Relaxed structures: In0.4375Ga0.5625As0.9375Sb0.0625/AlAs0.125Sb0.875 on InP(001)

Each layer is strained to the substrate's lattice, and an alloy is one quasirandom cell.

A superlattice of the two layers (Al24As27Ga12In12Sb21), relaxed in r2SCAN:
96
Lattice="8.3226 0 0 0 8.3226 0 0 0 36.4722" pbc="T T T"
Ga 4.128 4.134 0.64
In 4.158 0.045 0.716
In 0.032 4.201 0.752
In 0.003 8.277 0.815
As 6.113 4.23 2.135
As 2.214 4.231 2.203
As 2.107 8.226 2.342
As 6.216 8.236 2.324
In 2.11 2.108 3.744
In 6.213 2.127 3.718
Ga 2.144 6.19 3.716
Ga 6.18 6.181 3.668
As 8.3 6.119 5.011
As 4.187 6.22 5.161
As 4.17 2.07 5.321
As 8.316 2.18 5.254
Ga 4.179 4.173 6.588
Ga 8.301 4.217 6.594
In 8.295 8.247 6.604
Ga 4.184 8.283 6.596
As 2.096 4.24 7.913
As 6.221 4.161 7.998
As 2.201 8.227 8.022
As 6.116 0.003 8.109
Ga 2.216 6.192 9.376
Ga 6.119 6.205 9.383
In 2.107 2.113 9.475
Ga 6.193 2.123 9.48
Sb 0.006 6.239 10.75
As 8.213 2.088 10.896
As 4.17 6.125 10.874
As 4.252 2.198 11.018
In 4.181 8.271 12.401
In 8.299 0.028 12.49
In 8.289 4.14 12.508
Ga 4.195 4.218 12.455
As 2.186 4.252 13.911
As 6.135 4.264 14.007
As 2.102 8.24 13.985
As 6.217 8.221 14.036
In 2.129 2.103 15.414
Ga 2.091 6.229 15.402
In 6.199 2.074 15.476
Ga 6.231 6.252 15.485
As 0.032 6.246 16.854
As 4.127 6.265 16.853
As 0.03 2.071 16.969
As 4.135 2.064 17.058
Al 0.015 4.17 18.247
Al 4.147 4.21 18.246
Al 0.105 8.316 18.31
Al 4.062 8.28 18.33
As 2.089 0.008 19.818
Sb 2.089 4.167 19.85
Sb 6.233 4.158 19.825
Sb 6.241 8.319 19.814
Al 2.08 6.36 21.295
Al 2.171 1.981 21.351
Al 6.136 2.071 21.437
Al 6.251 6.243 21.393
Sb 0.015 2.065 22.899
As 4.134 2.06 22.894
Sb 0.031 6.259 22.938
Sb 4.138 6.256 22.928
Al 4.16 0.108 24.416
Al 4.145 4.049 24.396
Al -0.001 0.013 24.524
Al 0.016 4.151 24.5
Sb 2.109 0.017 26.065
Sb 6.213 0.019 26.063
Sb 2.108 4.146 26.069
Sb 6.218 4.149 26.065
Al 2.082 2.079 27.67
Al 6.246 2.067 27.688
Al 2.095 6.246 27.656
Al 6.23 6.263 27.673
Sb 0.016 2.048 29.275
Sb 4.151 2.059 29.264
Sb 0.015 6.279 29.293
Sb 4.15 6.276 29.281
Al 0.003 4.141 30.838
Al 4.164 4.158 30.814
Al 4.066 0.018 30.918
Al 0.106 0.031 30.971
As 2.122 0.058 32.439
Sb 6.212 0.05 32.448
Sb 2.099 4.132 32.416
Sb 6.229 4.113 32.42
Al 2.109 6.35 33.835
Al 6.231 6.232 33.944
Al 2.201 2.007 34.012
Al 6.109 2.094 34.123
Sb 0.04 6.27 35.417
Sb 0.023 2.052 35.508
Sb 4.136 6.189 35.493
As 4.124 2.151 35.594
